Relaxed structures: P63/mmc Pt2B(0001) on P-421c Pd4S(100)

4 cells of Pt2B(0001) on 1 of Pd4S(100), with [1-100] along [010]; the film is strained by +1.4% and −4.2% in the plane and +1.6% along its normal. The learned potential PET-MAD placed the film on the substrate, for up to three pairs of terminations. DFT then relaxed up to 6 Å on each side of the interface, with the rest of the substrate held and the rest of the film rigid, and the same atoms of each slab alone.

The interface (12 B, 20 Pd, 24 Pt and 5 S atoms), relaxed in r2SCAN+rVV10:
61
Lattice="5.1356 0 0 0 5.5993 0 0 0 40.32" pbc="T T F"
S 2.715 3.043 6.615
Pd 3.873 4.874 7.495
Pd 4.485 2.087 7.714
Pd 1.921 1.226 7.893
Pd 1.306 4.008 8.166
S 0.151 0.277 9.032
Pd 3.543 3.659 9.868
Pd 3.391 0.851 10.3
Pd 0.799 2.11 10.454
Pd 1.077 4.847 10.884
S 2.591 2.806 11.726
Pd 3.944 4.717 12.416
Pd 4.378 1.918 12.85
Pd 1.81 0.882 13.034
Pd 1.355 3.702 13.426
S 5.1 0.053 14.168
Pd 3.694 3.675 14.977
Pd 3.33 0.734 15.573
Pd 0.711 1.972 15.588
Pd 1.019 4.766 15.965
S 2.639 2.643 16.663
Pd 4.504 2.598 18.031
Pd 1.814 1.07 18.126
Pd 4.438 5.394 18.098
Pd 1.87 3.967 18.296
Pt 3.519 1.152 20.411
Pt 3.579 3.967 20.449
Pt 0.939 2.534 20.47
Pt 0.976 5.357 20.473
B 2.644 2.561 21.816
B 2.629 5.353 21.848
B 0.038 1.165 21.865
B 0.073 3.94 21.881
Pt 3.532 1.158 23.243
Pt 3.536 3.956 23.248
Pt 0.998 2.552 23.26
Pt 0.954 5.359 23.257
Pt 0.005 1.143 25.653
Pt 2.573 2.542 25.653
Pt 0.005 3.942 25.653
Pt 2.573 5.342 25.653
B 3.479 1.142 27.064
B 0.911 2.542 27.064
B 3.479 3.942 27.064
B 0.911 5.342 27.064
Pt 0.005 1.142 28.475
Pt 2.573 2.542 28.475
Pt 0.005 3.941 28.475
Pt 2.573 5.341 28.475
Pt 3.517 1.145 30.875
Pt 0.949 2.544 30.875
Pt 3.517 3.944 30.875
Pt 0.949 5.344 30.875
B 0.051 1.141 32.345
B 2.619 2.541 32.345
B 0.051 3.94 32.345
B 2.619 5.34 32.345
Pt 3.52 1.136 33.72
Pt 0.952 2.536 33.72
Pt 3.52 3.936 33.72
Pt 0.952 5.335 33.72

The strained slab of P63/mmc Pt2B(0001) alone (12 B and 24 Pt atoms), relaxed in r2SCAN+rVV10:
36
Lattice="5.1356 0 0 0 5.5993 0 0 0 26.88" pbc="T T F"
Pt 3.503 1.138 6.766
Pt 0.936 2.538 6.766
Pt 3.504 3.938 6.766
Pt 0.936 5.337 6.766
B 0.027 1.138 8.156
B 2.595 2.538 8.156
B 0.027 3.938 8.157
B 2.595 5.338 8.156
Pt 3.49 1.138 9.621
Pt 0.923 2.538 9.621
Pt 3.49 3.937 9.621
Pt 0.922 5.337 9.621
Pt 5.117 1.142 12.03
Pt 2.549 2.542 12.03
Pt 5.117 3.942 12.03
Pt 2.549 5.342 12.03
B 3.455 1.142 13.441
B 0.887 2.542 13.441
B 3.455 3.941 13.441
B 0.887 5.341 13.441
Pt 5.117 1.141 14.851
Pt 2.549 2.541 14.851
Pt 5.117 3.941 14.851
Pt 2.549 5.341 14.851
Pt 3.493 1.144 17.251
Pt 0.925 2.544 17.251
Pt 3.493 3.944 17.251
Pt 0.925 5.344 17.251
B 0.027 1.141 18.722
B 2.595 2.54 18.722
B 0.027 3.94 18.722
B 2.595 5.34 18.722
Pt 3.496 1.136 20.096
Pt 0.928 2.536 20.096
Pt 3.496 3.935 20.096
Pt 0.928 5.335 20.096

The interface (12 B, 20 Pd, 24 Pt and 5 S atoms), relaxed in r2SCAN+rVV10:
61
Lattice="5.1356 0 0 0 5.5993 0 0 0 40.32" pbc="T T F"
Pd 3.388 5.065 6.752
Pd 4.132 2.45 7.153
Pd 0.961 4.241 7.447
Pd 1.669 1.624 7.562
S 4.918 0.487 7.976
Pd 3.116 3.959 9.171
Pd 3.356 1.111 9.649
Pd 0.556 2.837 9.923
Pd 0.802 5.594 9.988
S 2.556 2.82 11.046
Pd 3.944 4.717 11.724
Pd 4.378 1.918 12.159
Pd 1.81 0.882 12.343
Pd 1.376 3.682 12.777
S 5.135 0.021 13.546
Pd 3.773 3.685 14.227
Pd 3.343 0.886 14.778
Pd 0.73 1.9 14.997
Pd 1.209 4.693 15.374
S 2.605 2.784 16.014
Pd 3.919 4.562 16.815
Pd 2.096 1.018 17.535
Pd 4.505 2.12 17.818
Pd 1.574 3.752 18.018
S 0.186 0.03 18.121
Pt 3.015 1.124 20.272
Pt 0.47 2.526 20.332
Pt 3.037 3.907 20.309
Pt 0.423 5.343 20.343
B 4.674 1.146 21.739
B 2.156 2.523 21.695
B 4.695 3.876 21.727
B 2.179 5.308 21.702
Pt 3.048 1.117 23.106
Pt 0.504 2.502 23.115
Pt 3.064 3.909 23.118
Pt 0.499 5.302 23.053
Pt 4.707 1.099 25.501
Pt 2.14 2.499 25.501
Pt 4.707 3.899 25.501
Pt 2.14 5.299 25.501
B 3.045 1.099 26.911
B 0.477 2.499 26.911
B 3.045 3.899 26.911
B 0.477 5.298 26.911
Pt 4.707 1.099 28.322
Pt 2.139 2.498 28.322
Pt 4.707 3.898 28.322
Pt 2.139 5.298 28.322
Pt 3.083 1.101 30.721
Pt 0.516 2.501 30.721
Pt 3.083 3.901 30.721
Pt 0.516 5.301 30.721
B 4.753 1.098 32.192
B 2.185 2.497 32.192
B 4.753 3.897 32.192
B 2.185 5.297 32.192
Pt 3.086 1.093 33.567
Pt 0.518 2.493 33.567
Pt 3.086 3.892 33.567
Pt 0.518 5.292 33.567
